Relaxed structures from a DFT study of an O vacancy near the interface of amorphous SiO2 on amorphous InGaZnO4

They can include metastable forms and reference structures, such as a clean host or a free molecule. Learned potentials proposed many of the starting structures, and made any amorphous part.

A periodic cell (Ga20In20O149Si35Zn20, charge +2), relaxed in r2SCAN:
244
Lattice="11 0 0 0 11 0 0 0 26.3236" pbc="T T T"
O 6.899 4.574 0.006
Si 9.342 10.178 0.06
O 7.651 10.025 0.213
O 4.663 10.312 0.229
O 9.78 0.643 0.43
O 6.692 1.942 0.408
Zn 0.55 5.818 0.41
O 1.609 7.523 0.544
Zn 8.81 2.212 0.594
O 4.632 3.839 0.557
Ga 6.265 0.202 0.689
O 2.116 2.558 0.667
O 2.006 10.456 0.81
In 5.458 5.839 0.939
O 9.667 6.055 0.928
O 10.101 9.138 1.086
O 6.755 7.47 1.18
In 8.816 7.637 1.803
Ga 0.936 8.901 1.812
Zn 3.003 3.941 1.884
O 9.008 3.393 2.093
O 1.083 4.838 2.116
In 1.809 1.127 2.158
Zn 4.485 9.557 2.506
O 6.019 10.903 2.469
O 4.306 5.536 2.686
Ga 10.627 3.804 2.791
O 2.646 8.6 2.832
O 10.902 7.673 3.115
O 0.657 10.413 3.13
O 5.961 3.01 3.165
O 3.461 0.046 3.32
O 0.423 2.231 3.307
O 3.128 2.622 3.345
Zn 7.842 2.797 3.468
O 8.217 8.74 3.465
Zn 0.775 6.051 3.685
Zn 3.582 7.1 3.654
Zn 7.49 10.505 3.695
Ga 5.505 4.643 3.833
In 5.027 1.317 3.928
O 7.026 5.73 3.896
O 8.533 1.079 4.122
Ga 2.179 10 4.141
Zn 6.778 7.614 4.239
O 5.035 8.381 4.179
O 10.232 4.831 4.385
In 10.597 0.794 4.596
In 9.901 8.419 4.801
O 2.326 6.235 4.885
Ga 2.503 2.34 5.069
O 6.272 0.009 5.207
O 1.681 0.693 5.336
O 7.302 3.363 5.543
O 4.775 4.811 5.523
In 8.274 5.262 5.535
O 2.064 9.105 5.698
O 4.242 2.075 5.8
O 8.146 7.519 5.848
Zn 5.194 9.428 5.84
O 9.987 10.166 5.817
O 1.799 3.712 6.091
Zn 10.838 3.921 6.088
In 7.931 1.341 6.229
O 10.103 2.124 6.191
O 10.972 7.316 6.292
Ga 1.794 7.429 6.264
Ga 3.126 5 6.368
Ga 5.648 3.595 6.691
O 4.05 10.296 7.093
O 9.512 5.059 7.216
In 1.84 10.611 7.213
Ga 7.639 8.698 7.294
O 2.771 6.456 7.45
Ga 4.501 1.046 7.471
O 6.142 1.913 7.475
O 5.906 8.245 7.454
O 6.653 4.916 7.731
O 7.824 10.584 7.655
Ga 10.067 6.771 7.807
Zn 9.779 10.126 7.824
O 3.966 4.007 7.925
O 2.773 1.335 8.118
Zn 10.492 1.902 8.157
O 8.545 2.158 8.322
O 0.223 0.148 8.378
O 9.081 8.253 8.415
Zn 5.726 6.549 8.491
O 2.094 8.963 8.621
Ga 2.51 3.032 8.657
Ga 7.88 3.853 8.709
O 0.685 3.37 8.827
Ga 6.977 1.02 9.096
O 0.325 6.319 9.063
In 4.237 9.506 9.143
O 5.145 0.402 9.328
In 2.336 6.956 9.506
O 4.458 7.543 9.639
Ga 10.814 4.7 9.772
O 6.673 2.966 9.906
O 8.951 4.824 9.891
Zn 4.997 4.045 9.965
Zn 1.194 9.672 10.236
O 3.368 2.94 10.355
O 6.175 5.777 10.481
O 7.762 0.277 10.605
O 3.377 5.516 10.71
O 3.069 10.136 10.933
O 10.54 10.31 10.874
In 8.683 9.435 11.123
In 3.617 1.074 11.202
Ga 7.883 5.66 11.226
O 1.555 7.949 11.286
O 9.717 2.353 11.411
O 0.526 4.85 11.463
Ga 4.751 6.602 11.451
Zn 2.355 4.073 11.618
O 8.717 7.252 11.583
In 7.656 2.225 11.721
Ga 10.761 0.888 11.871
O 1.457 1.615 11.983
O 5.606 1.822 12.124
O 4.87 8.27 12.258
O 7.678 4.318 12.495
Zn 10.286 3.795 12.607
In 0.487 6.735 12.6
In 2.889 8.911 12.868
O 7.705 9.386 12.95
O 4.73 5.489 13.14
O 3.63 0.865 13.367
O 10.018 10.97 13.387
O 2.553 4.045 13.546
O 2.394 6.732 13.53
Si 5.186 1.277 13.632
Zn 8.589 7.699 13.577
O 10.448 8.293 13.595
O 10.117 5.506 13.661
Ga 5.867 9.013 13.669
O 1.43 10.029 13.828
O 6.026 10.918 13.919
Zn 8.001 0.029 14.002
O 8.238 1.964 13.995
In 6.246 4.176 14.041
Si 3.293 5.449 13.991
In 1.923 1.978 14.057
O 10.857 2.641 14.078
Si 10.883 9.776 14.132
O 6.81 7.586 14.491
O 5.376 2.473 14.662
O 4.172 9.058 14.664
Si 9.496 2.439 14.945
Si 9.815 5.35 15.264
O 9.1 3.919 15.51
O 3.607 5.53 15.563
O 6.516 5.211 15.713
O 8.795 6.564 15.654
O 10.328 9.871 15.673
Si 7.144 6.655 15.8
O 2.182 1.951 16.024
O 0.193 5.485 16.073
O 9.805 1.424 16.157
Si 4.088 9.576 16.215
O 5.396 10.492 16.437
O 7.927 10.706 16.458
O 2.771 10.425 16.581
Si 9.548 10.902 16.648
O 4.489 3.607 17.078
Si 3.714 5.003 17.092
Si 2.517 0.925 17.196
O 6.709 7.393 17.153
O 4.237 8.343 17.237
Si 6.57 0.088 17.333
O 6.37 1.685 17.494
Si 0.682 5.423 17.616
O 2.2 4.875 17.672
Si 5.014 2.427 18.025
Si 5.315 7.408 17.993
O 3.829 1.329 18.081
O 4.586 5.975 18.059
O 1.293 0.885 18.245
O 0.62 6.938 18.2
O 9.968 10.696 18.175
O 10.654 4.491 18.455
O 6.599 10.416 18.803
Si 10.93 0.682 19.049
O 10.08 2.043 19.248
O 5.787 7.984 19.44
O 5.365 3.048 19.482
O 2.613 8.033 19.583
Si 10.369 3.545 19.738
Si 1.142 7.357 19.664
Si 5.898 9.533 19.959
O 4.35 9.91 20.279
O 3.135 4.091 20.43
O 0.16 8.413 20.399
O 0.252 0.042 20.482
O 1.251 6.015 20.55
O 9.124 4.103 20.64
O 0.677 3.483 20.682
Si 4.702 3.857 20.697
Si 3.33 8.786 20.831
O 5.333 5.34 20.916
Si 1.759 4.59 21.086
Si 0.608 9.703 21.29
O 6.679 9.73 21.347
O 4.036 7.635 21.749
O 2.178 9.555 21.661
O 4.886 3.01 22.063
Si 5.025 6.405 22.092
Si 8.801 3.972 22.218
O 7.488 3.08 22.482
O 6.456 7.008 22.5
O 1.912 4.764 22.685
O 10.845 9.774 22.693
O 8.886 8.067 22.836
Si 6.751 10.401 22.828
O 6.066 0.862 22.893
Si 6.08 2.461 22.992
O 10.121 3.392 22.95
O 8.55 5.423 22.963
O 8.344 10.649 23.069
Si 7.873 6.885 23.212
O 4.379 5.569 23.354
Si 9.434 9.505 23.372
Si 2.929 5.053 23.889
O 6.1 9.47 23.965
O 5.772 2.934 24.519
Si 10.556 3.408 24.509
O 0.725 2.317 24.748
O 2.973 3.665 24.742
O 2.398 6.306 24.806
O 7.648 6.916 24.838
O 9.68 9.495 24.963
O 2.98 0.909 25.139
O 10.92 4.899 25.093
O 2.848 9.09 25.091
O 9.127 3.166 25.286
Si 2.222 2.362 25.375
In 8.74 5.247 25.623
Si 2.806 7.581 25.728
In 6.294 8.426 25.66
Si 3.109 10.477 25.92
Si 5.935 3.264 26.083
O 4.368 7.328 26.216

A periodic cell (Ga20In20O149Si35Zn20, charge +2), relaxed in r2SCAN:
244
Lattice="11 0 0 0 11 0 0 0 26.3236" pbc="T T T"
O 6.92 4.606 0.014
Si 9.385 10.18 0.026
O 7.691 10.055 0.178
O 4.69 10.351 0.202
O 9.84 0.64 0.41
O 6.718 1.971 0.398
Zn 0.592 5.872 0.406
Zn 8.853 2.195 0.489
O 1.664 7.548 0.532
O 2.138 2.572 0.633
O 4.661 3.873 0.566
Ga 6.289 0.216 0.669
O 2.028 10.456 0.743
In 5.517 5.862 1.024
O 9.719 6.064 0.998
O 10.136 9.126 1.035
O 6.854 7.47 1.193
Zn 3.018 3.984 1.845
Ga 0.983 8.949 1.786
In 8.894 7.672 1.893
O 9.063 3.388 1.995
In 1.803 1.132 2.094
O 1.132 4.894 2.111
O 6.018 10.942 2.448
Zn 4.479 9.592 2.528
Ga 10.654 3.865 2.736
O 4.328 5.568 2.738
O 2.649 8.636 2.845
O 0.679 10.475 3.03
O 10.896 7.735 3.129
Zn 7.851 2.675 3.238
O 6.011 3.058 3.235
O 3.428 0.092 3.259
O 0.454 2.294 3.265
O 3.166 2.684 3.297
O 8.244 8.807 3.541
Zn 0.797 6.125 3.679
Zn 3.596 7.159 3.695
Zn 7.389 10.51 3.775
In 4.966 1.376 3.876
Ga 5.505 4.674 3.916
O 7.034 5.74 3.9
O 8.457 1.092 4.149
O 5.092 8.413 4.159
Ga 2.136 10.079 4.154
O 10.229 4.882 4.316
Zn 6.827 7.622 4.321
In 10.54 0.882 4.52
O 2.298 6.346 4.926
In 9.942 8.5 4.87
Ga 2.442 2.406 4.973
O 6.117 0.117 5.196
O 1.684 0.764 5.268
In 8.328 5.202 5.456
O 4.752 4.872 5.59
O 2.309 9.18 5.718
O 10.623 10.189 5.712
O 4.173 2.139 5.769
O 7.154 3.442 5.82
O 8.294 7.436 5.837
Zn 5.159 9.408 5.869
O 1.743 3.768 5.998
O 10.025 2.241 6.069
Zn 10.82 4.012 6.065
In 7.694 1.372 6.3
Ga 3.045 5.071 6.298
O 10.989 7.411 6.395
Ga 1.804 7.581 6.367
Ga 5.495 3.576 6.798
O 8.167 10.392 6.973
In 1.278 10.593 7.082
O 9.488 5.088 7.191
O 5.996 8.108 7.246
Ga 7.722 8.652 7.234
O 4.17 10.26 7.224
Ga 4.287 1.05 7.34
O 2.723 6.454 7.471
O 5.884 1.895 7.727
O 3.736 3.945 7.848
Ga 9.98 6.793 7.814
O 2.528 1.228 8.016
Zn 10.397 2.026 7.953
O 6.267 4.746 8.243
O 8.465 2.099 8.312
O 10.945 0.273 8.538
Ga 2.299 2.966 8.503
O 1.786 8.911 8.467
Zn 5.814 6.73 8.569
Zn 9.098 10.853 8.642
O 0.534 3.425 8.686
O 8.777 7.993 8.653
Ga 7.66 3.625 8.892
O 0.203 6.303 9.111
In 3.825 9.568 9.144
In 2.255 6.857 9.472
Zn 4.774 4.038 9.648
O 4.294 7.649 9.589
O 4.595 0.45 9.683
Ga 10.679 4.662 9.735
O 7.503 10.56 9.718
Ga 6.322 0.97 9.919
O 8.819 4.66 9.976
Zn 0.793 9.441 10.108
O 6.492 2.892 10.228
O 3.077 2.932 10.253
O 6.481 6.605 10.55
O 3.631 5.467 10.574
In 8.331 8.919 10.763
O 10.13 10.085 10.801
In 2.941 1.003 10.945
O 2.546 10.012 10.91
Ga 7.939 5.738 11.246
O 1.41 7.772 11.225
Ga 4.785 6.809 11.338
O 0.537 4.721 11.37
O 9.526 2.225 11.519
Zn 2.479 4.217 11.581
O 9.079 7.1 11.714
Ga 10.419 0.633 11.79
O 6.339 0.903 11.87
O 1.111 1.413 12
In 7.598 2.639 12.185
O 4.678 8.438 12.228
In 0.216 6.644 12.49
Zn 10.735 3.468 12.63
O 7.383 4.654 12.608
O 7.505 9.256 12.708
In 2.678 8.834 12.837
O 3.73 0.883 12.915
O 4.513 5.811 13.104
Si 5.322 1.061 13.182
O 9.887 10.816 13.419
O 2.469 4.166 13.475
O 5.645 2.582 13.601
O 10.186 5.228 13.638
O 2.109 6.844 13.624
Zn 8.55 7.808 13.606
Ga 5.719 8.983 13.687
Zn 7.905 10.949 13.712
O 10.46 8.22 13.752
O 1.342 10.13 13.916
In 1.797 1.364 14.013
Si 3.079 5.59 13.967
O 8.274 1.856 14.104
In 5.84 4.524 14.063
O 5.939 10.863 14.096
O 10.917 2.429 14.242
Si 10.796 9.719 14.24
O 6.761 7.629 14.545
O 4.03 9.046 14.683
Si 9.504 2.347 15.062
Si 9.829 5.249 15.221
O 3.622 5.523 15.5
O 8.787 6.497 15.512
O 9.132 3.84 15.584
O 2.543 1.709 15.803
O 6.501 5.212 15.773
Si 7.166 6.654 15.814
O 10.295 9.845 15.774
O 0.173 5.473 16.072
O 9.728 1.364 16.309
Si 4.032 9.455 16.269
O 5.336 10.352 16.55
O 7.884 10.583 16.618
O 2.725 10.267 16.757
Si 9.481 10.836 16.769
O 4.475 3.546 16.938
Si 3.73 4.975 17.04
Si 2.556 0.849 17.156
O 6.78 7.347 17.208
O 4.227 8.148 17.18
Si 6.51 0.024 17.39
O 6.298 1.634 17.413
O 2.22 4.862 17.619
Si 0.686 5.39 17.601
O 1.198 1.04 17.998
Si 4.979 2.412 17.976
O 4.657 5.863 18.042
Si 5.349 7.327 18.004
O 3.783 1.329 18.114
O 0.612 6.896 18.202
O 9.995 10.635 18.271
O 10.707 4.416 18.445
O 6.519 10.478 18.909
Si 0.003 0.683 19.009
O 10.114 1.992 19.333
O 5.337 3.096 19.397
O 5.76 7.982 19.433
O 2.597 7.978 19.601
Si 1.109 7.335 19.669
Si 10.418 3.511 19.759
Si 5.842 9.519 20.01
O 0.591 0.03 20.348
O 4.288 9.863 20.327
O 3.176 4.191 20.437
O 0.136 8.426 20.366
O 9.161 4.093 20.622
O 1.183 6.009 20.58
O 0.739 3.464 20.689
Si 4.738 3.882 20.666
O 5.439 5.329 20.913
Si 3.309 8.7 20.872
Si 1.777 4.611 21.107
Si 0.645 9.701 21.248
O 6.619 9.699 21.399
O 4.057 7.556 21.748
O 2.154 9.399 21.756
O 4.929 2.997 22.005
Si 5.09 6.372 22.103
Si 8.825 3.985 22.201
O 7.522 3.073 22.474
O 6.488 7.029 22.53
O 10.767 9.93 22.559
O 1.945 4.788 22.701
O 8.92 8.098 22.809
O 6.04 0.872 22.92
O 10.161 3.435 22.926
O 8.575 5.447 22.901
Si 6.705 10.4 22.867
Si 6.101 2.474 22.982
O 8.293 10.665 23.093
Si 7.927 6.901 23.204
O 4.445 5.519 23.347
Si 9.43 9.555 23.332
Si 2.987 5.047 23.894
O 6.068 9.472 24.009
O 5.801 2.976 24.504
Si 10.585 3.465 24.486
O 0.741 2.36 24.724
O 3.022 3.65 24.721
O 2.487 6.3 24.823
O 7.734 6.934 24.834
O 9.745 9.54 24.91
O 2.989 0.911 25.09
O 10.941 4.948 25.096
O 2.922 9.078 25.06
O 9.143 3.22 25.24
Si 2.242 2.363 25.345
In 8.777 5.283 25.696
Si 2.88 7.588 25.736
In 6.358 8.415 25.684
Si 3.149 10.481 25.876
Si 5.955 3.301 26.074
O 4.433 7.339 26.256

A periodic cell (Ga20In20O149Si35Zn20, charge +2), relaxed in r2SCAN:
244
Lattice="11 0 0 0 11 0 0 0 26.3236" pbc="T T T"
Si 9.358 10.16 0.059
O 7.661 9.999 0.179
O 4.664 10.263 0.222
O 6.686 1.899 0.362
O 9.783 0.605 0.528
Zn 0.496 5.755 0.531
O 1.591 7.442 0.539
Zn 8.794 2.179 0.609
O 4.633 3.78 0.566
Ga 6.264 0.162 0.705
O 2.101 2.51 0.726
O 1.982 10.402 0.811
In 5.44 5.799 0.944
O 9.6 5.98 0.982
O 10.09 9.06 1.045
O 6.728 7.445 1.172
In 8.774 7.611 1.805
Ga 0.923 8.815 1.818
Zn 2.976 3.904 1.931
In 1.729 1.044 2.182
O 9.013 3.244 2.197
O 1.026 4.753 2.22
Zn 4.457 9.505 2.546
O 5.983 10.865 2.478
O 4.272 5.477 2.681
O 2.614 8.534 2.83
Ga 10.616 3.686 2.911
O 10.874 7.559 3.081
O 0.626 10.335 3.14
O 5.958 2.908 3.193
O 3.377 0.012 3.296
O 3.113 2.629 3.429
O 0.444 2.14 3.495
Zn 7.815 2.596 3.519
O 8.197 8.69 3.51
Zn 3.552 7.056 3.707
Ga 5.477 4.558 3.804
Zn 0.716 5.968 3.837
Zn 7.336 10.389 3.806
In 4.921 1.273 3.95
O 7 5.63 3.877
O 8.494 0.899 4.241
O 5.037 8.326 4.163
Ga 2.134 9.918 4.165
Zn 6.749 7.511 4.277
O 10.222 4.639 4.531
In 10.549 0.68 4.741
In 9.899 8.306 4.776
O 2.3 6.211 4.94
Ga 2.428 2.293 5.106
O 6.053 10.957 5.238
O 1.685 0.628 5.411
O 4.734 4.723 5.485
In 8.268 5.12 5.492
O 7.229 3.251 5.63
O 2.579 9.023 5.688
O 8.223 7.316 5.793
O 10.727 9.858 5.801
O 4.162 2.006 5.88
Zn 4.934 9.336 5.934
O 10.998 7.078 6.18
In 7.701 1.195 6.317
O 1.74 3.616 6.283
Zn 10.691 3.704 6.339
Ga 3.079 5.035 6.272
O 9.886 1.9 6.424
Ga 1.769 7.553 6.473
Ga 5.567 3.538 6.713
O 8.209 10.252 6.933
O 5.921 8.097 7.241
Ga 7.652 8.532 7.18
In 1.875 10.498 7.228
O 9.362 4.939 7.29
O 2.85 6.409 7.456
O 4.112 10.26 7.484
Ga 4.378 1.089 7.584
O 6.072 1.877 7.631
Zn 9.971 9.856 7.64
Ga 10.07 6.644 7.73
O 3.881 3.91 7.849
O 6.493 4.857 7.831
O 2.582 1.313 8.179
O 1.435 8.617 8.173
Ga 2.192 3.096 8.306
Zn 10.176 1.628 8.402
O 9.05 8.096 8.404
O 0.218 0.004 8.501
Zn 5.668 6.611 8.452
O 0.35 3.245 8.688
O 8.293 2.03 8.853
Ga 7.691 3.841 8.855
O 0.32 6.14 8.978
In 2.272 7.021 9.41
O 4.313 7.721 9.529
In 4.755 9.702 9.52
O 4.769 0.847 9.588
O 6.877 10.222 9.604
Ga 6.623 1.229 9.658
Zn 4.633 4.032 9.727
Ga 10.691 4.598 9.748
O 8.843 4.794 9.995
Zn 0.816 9.625 9.983
O 2.862 3.111 10.147
O 6.388 3.274 10.162
O 6.433 6.561 10.422
In 2.875 1.112 10.639
O 3.568 5.589 10.555
O 2.74 10.07 10.614
In 8.328 9.207 10.704
O 10.096 10.303 10.773
O 1.342 7.991 11.119
Ga 7.948 5.92 11.199
Ga 4.793 6.858 11.278
O 0.505 4.874 11.377
O 9.614 2.449 11.509
Zn 2.417 4.33 11.552
O 9.049 7.332 11.605
O 6.563 1.081 11.666
Ga 10.416 0.809 11.796
O 1.158 1.436 11.896
In 7.657 2.881 12.066
O 4.753 8.587 12.061
In 0.2 6.828 12.407
O 3.801 1.045 12.6
O 7.49 4.869 12.625
Zn 10.728 3.696 12.701
In 2.712 8.981 12.663
O 7.532 9.444 12.681
Si 5.39 1.228 12.884
O 4.544 5.947 13.06
O 5.673 2.761 13.315
O 2.491 4.284 13.438
O 9.906 10.976 13.411
O 2.147 6.976 13.468
Zn 8.559 7.98 13.542
O 10.212 5.438 13.634
Ga 5.755 9.149 13.579
Zn 7.907 0.154 13.657
O 10.462 8.368 13.699
O 1.382 10.24 13.793
O 5.911 0.063 13.892
In 1.889 1.492 13.861
Si 3.093 5.724 13.897
O 8.29 2.043 14.029
In 5.885 4.64 13.987
O 10.956 2.533 14.197
Si 10.836 9.862 14.18
O 6.78 7.771 14.465
O 4.067 9.155 14.547
Si 9.53 2.475 15.007
Si 9.833 5.408 15.214
O 3.579 5.663 15.448
O 9.165 3.972 15.53
O 8.783 6.638 15.512
O 2.513 1.821 15.701
O 6.482 5.357 15.704
Si 7.156 6.798 15.748
O 10.371 9.984 15.727
O 0.165 5.594 16.087
Si 4.056 9.56 16.14
O 9.71 1.482 16.255
O 5.382 10.438 16.4
O 2.75 10.38 16.61
O 7.909 10.665 16.568
Si 9.505 10.944 16.71
O 4.502 3.65 16.846
Si 2.55 0.946 17.048
Si 3.716 5.061 16.965
O 6.742 7.483 17.137
O 4.207 8.271 17.088
Si 6.515 0.096 17.315
O 6.305 1.709 17.346
O 2.219 4.883 17.566
Si 0.694 5.44 17.603
O 1.214 1.093 17.938
Si 4.986 2.503 17.888
Si 5.308 7.434 17.926
O 3.784 1.425 17.999
O 4.621 5.971 17.966
O 0.659 6.93 18.235
O 10.004 10.713 18.213
O 10.71 4.473 18.457
O 6.452 10.537 18.832
Si 0.027 0.732 18.966
O 10.13 2.034 19.304
O 5.332 3.172 19.321
O 5.709 8.051 19.372
O 2.627 8.004 19.645
Si 1.141 7.357 19.707
Si 10.416 3.547 19.759
Si 5.825 9.575 19.967
O 0.606 0.051 20.298
O 3.161 4.187 20.393
O 0.152 8.446 20.382
O 4.29 9.917 20.37
Si 4.729 3.91 20.619
O 1.208 6.03 20.623
O 0.73 3.477 20.691
O 9.174 4.111 20.664
O 5.391 5.368 20.897
Si 3.322 8.744 20.917
Si 1.784 4.606 21.103
Si 0.643 9.744 21.239
O 6.655 9.717 21.335
O 4.071 7.603 21.803
O 2.147 9.448 21.774
O 4.942 3.004 21.941
Si 5.073 6.378 22.122
Si 8.834 3.975 22.243
O 7.514 3.083 22.492
O 6.5 6.995 22.526
O 10.733 9.979 22.529
O 1.96 4.707 22.698
O 6.021 0.861 22.849
Si 6.687 10.389 22.826
Si 6.082 2.461 22.948
O 8.931 8.099 22.853
O 10.144 3.389 22.988
O 8.593 5.435 22.985
O 8.263 10.657 23.109
Si 7.925 6.906 23.233
Si 9.427 9.577 23.345
O 4.427 5.5 23.356
Si 2.965 5.01 23.906
O 6.023 9.454 23.951
O 5.743 2.922 24.475
Si 10.565 3.391 24.554
O 0.725 2.292 24.797
O 2.971 3.636 24.786
O 2.421 6.285 24.766
O 7.693 6.946 24.856
O 9.77 9.605 24.92
O 2.83 9.049 25.105
O 2.977 0.882 25.177
O 10.925 4.876 25.152
O 9.128 3.138 25.314
Si 2.221 2.331 25.426
In 8.729 5.23 25.625
Si 2.79 7.534 25.728
In 6.254 8.414 25.657
Si 3.1 10.434 25.938
Si 5.92 3.227 26.05
O 4.354 7.284 26.215
O 6.875 4.549 26.287

A periodic cell (Ga20In20O149Si35Zn20), relaxed in r2SCAN:
244
Lattice="11 0 0 0 11 0 0 0 26.3236" pbc="T T T"
O 6.849 4.501 0.01
Si 9.303 10.107 0.063
O 7.611 9.96 0.192
O 4.637 10.254 0.214
O 9.745 0.58 0.386
O 6.652 1.859 0.406
Zn 0.492 5.745 0.425
O 1.56 7.445 0.549
Zn 8.776 2.139 0.599
O 4.584 3.753 0.553
O 2.057 2.482 0.668
Ga 6.234 0.12 0.751
O 1.958 10.397 0.842
O 9.611 6.025 0.879
In 5.404 5.763 0.953
O 6.665 7.407 1.113
O 10.052 9.077 1.095
In 8.702 7.572 1.738
Zn 2.951 3.87 1.894
Ga 0.889 8.793 1.85
O 8.963 3.384 2.037
O 1.034 4.732 2.083
In 1.76 1.056 2.185
O 6.007 10.815 2.523
Zn 4.504 9.476 2.633
O 4.232 5.448 2.668
Ga 10.593 3.685 2.784
O 2.623 8.537 2.846
O 10.905 7.543 3.038
O 5.887 2.923 3.146
O 0.55 10.249 3.229
O 0.296 2.068 3.26
O 3.015 2.552 3.339
O 3.415 10.989 3.318
Zn 7.779 2.764 3.404
O 8.114 8.65 3.357
Zn 0.779 5.944 3.664
Zn 3.6 7.045 3.657
Ga 5.474 4.57 3.812
O 6.968 5.655 3.756
Zn 7.527 10.427 3.822
In 4.997 1.24 3.975
O 8.478 1.101 4.07
O 5.029 8.314 4.233
Ga 2.145 9.944 4.164
O 10.254 4.748 4.343
Zn 6.777 7.522 4.345
In 10.477 0.684 4.673
In 9.863 8.314 4.66
O 2.329 6.149 4.836
Ga 2.41 2.245 5.07
O 6.264 0.016 5.259
O 1.561 0.599 5.315
In 8.338 5.211 5.409
O 7.274 3.4 5.514
O 4.742 4.736 5.497
O 9.144 9.988 5.612
O 8.296 7.279 5.661
O 2.219 9.067 5.733
O 4.106 1.928 5.769
Zn 5.236 9.408 5.931
O 10.001 2.178 6.079
O 1.759 3.668 6.058
Zn 10.828 3.932 6.137
O 0.025 7.336 6.173
Ga 1.832 7.378 6.178
In 7.908 1.377 6.253
Ga 3.106 4.931 6.365
Ga 5.729 3.738 6.741
Ga 8.031 9.128 7.015
O 9.528 5.079 7.209
O 6.35 8.374 7.182
O 4.114 10.294 7.213
In 1.825 10.54 7.264
O 6.078 2.022 7.437
O 2.792 6.439 7.394
Ga 4.449 1.097 7.482
O 10.918 0.084 7.713
O 6.66 5.086 7.712
Ga 10.108 6.834 7.716
O 3.911 3.954 7.89
O 7.889 10.865 7.881
Zn 10.425 1.883 8.041
O 2.678 1.301 8.107
O 8.529 2.375 8.303
O 9.196 8.342 8.255
Zn 6.106 6.942 8.512
Ga 7.944 4.085 8.649
Ga 2.438 2.993 8.655
O 2.145 9.053 8.732
O 0.623 3.348 8.753
Zn 9.688 10.239 8.906
O 0.402 6.331 8.956
Ga 6.95 1.309 9.099
In 4.306 9.656 9.288
O 5.087 0.652 9.395
In 2.414 7.008 9.438
O 4.515 7.636 9.523
Ga 10.858 4.734 9.722
Zn 4.909 4.147 9.805
O 6.635 3.243 9.854
O 9.021 4.902 9.897
O 3.308 2.984 10.322
Zn 1.318 9.705 10.404
O 6.456 6.194 10.481
O 10.716 10.655 10.486
O 3.594 5.547 10.608
In 7.216 9.502 10.562
O 7.729 0.637 10.659
O 3.163 10.209 11.069
In 3.657 1.186 11.288
Ga 8.055 5.745 11.285
O 1.627 7.953 11.268
O 9.796 2.527 11.404
O 0.654 4.908 11.375
Ga 4.894 6.707 11.378
Zn 2.474 4.202 11.6
Ga 10.794 1.001 11.729
In 7.683 2.503 11.687
O 9.212 7.032 11.746
O 1.505 1.682 12.018
O 5.611 2.003 12.178
O 4.881 8.319 12.295
In 0.308 6.814 12.449
O 7.599 4.449 12.525
Zn 10.57 3.798 12.64
O 7.558 9.403 12.639
In 2.889 8.855 12.935
O 4.699 5.603 13.133
O 10.099 10.966 13.184
Zn 8.101 0.088 13.419
Zn 8.645 7.96 13.351
O 3.71 0.964 13.461
O 2.582 4.088 13.53
O 2.308 6.772 13.524
Si 5.273 1.384 13.679
O 10.296 5.422 13.709
O 10.519 8.345 13.686
Ga 5.896 9.113 13.698
O 1.491 10.108 13.837
O 6.127 0.009 13.886
O 8.293 1.962 13.882
In 6.181 4.304 14.046
Si 3.252 5.528 13.972
In 1.953 1.993 14.078
Si 10.929 9.859 14.079
O 10.894 2.6 14.154
O 7.025 7.845 14.548
O 5.5 2.545 14.746
O 4.213 9.111 14.698
Si 9.464 2.45 14.916
Si 9.854 5.33 15.259
O 9.046 3.933 15.454
O 6.477 5.435 15.646
O 3.571 5.568 15.556
O 10.324 10.034 15.589
O 8.883 6.553 15.711
Si 7.262 6.797 15.789
O 2.22 2.014 16.055
O 0.214 5.38 16.121
O 9.671 1.497 16.2
Si 4.118 9.653 16.237
O 5.397 10.609 16.428
O 2.786 10.476 16.623
O 7.933 10.646 16.644
Si 9.522 10.95 16.64
O 4.547 3.67 17.082
Si 3.74 5.052 17.078
Si 2.554 0.99 17.219
O 6.786 7.481 17.175
O 4.297 8.434 17.272
Si 6.572 0.129 17.379
O 6.426 1.736 17.531
Si 0.703 5.37 17.643
O 2.248 4.895 17.718
Si 5.062 2.479 18.019
O 4.62 6.038 18.023
Si 5.374 7.458 17.976
O 3.876 1.386 18.091
O 10.094 10.681 18.119
O 0.591 6.887 18.229
O 1.357 0.989 18.305
O 10.698 4.425 18.497
O 6.468 10.481 18.862
Si 10.981 0.668 19.041
O 10.068 1.982 19.292
O 5.391 3.08 19.493
O 5.788 7.99 19.462
O 2.575 7.993 19.623
Si 1.107 7.307 19.69
Si 10.365 3.486 19.764
Si 5.845 9.531 19.994
O 3.113 4.051 20.426
O 0.117 8.355 20.428
O 4.298 9.866 20.367
O 0.302 10.987 20.459
O 9.104 4.055 20.638
O 1.22 5.966 20.58
O 0.659 3.422 20.728
Si 4.68 3.834 20.707
O 5.296 5.316 20.948
Si 3.284 8.727 20.886
Si 1.741 4.538 21.099
Si 0.571 9.655 21.301
O 6.663 9.709 21.364
O 2.123 9.469 21.729
O 3.985 7.575 21.8
O 4.847 2.971 22.065
Si 4.989 6.36 22.138
Si 8.765 3.924 22.213
O 7.446 3.038 22.472
O 6.42 6.974 22.521
O 1.905 4.703 22.692
O 10.765 9.779 22.675
O 8.847 8.026 22.828
O 6.016 0.822 22.894
O 10.076 3.332 22.947
O 8.515 5.38 22.942
Si 6.694 10.359 22.851
Si 6.04 2.42 22.996
O 8.279 10.602 23.139
Si 7.843 6.839 23.221
O 4.358 5.51 23.397
Si 9.384 9.46 23.389
Si 2.898 4.992 23.914
O 6.008 9.415 23.95
O 5.74 2.882 24.521
Si 10.51 3.338 24.508
O 0.684 2.249 24.731
O 2.927 3.6 24.755
O 2.335 6.255 24.791
O 7.617 6.863 24.838
O 9.662 9.412 24.969
O 2.929 0.838 25.15
O 10.875 4.824 25.091
O 2.792 9.033 25.118
O 9.076 3.088 25.27
Si 2.172 2.291 25.386
In 8.683 5.166 25.622
In 6.198 8.378 25.647
Si 2.748 7.516 25.736
Si 3.069 10.416 25.956
Si 5.893 3.185 26.096
O 4.306 7.237 26.192
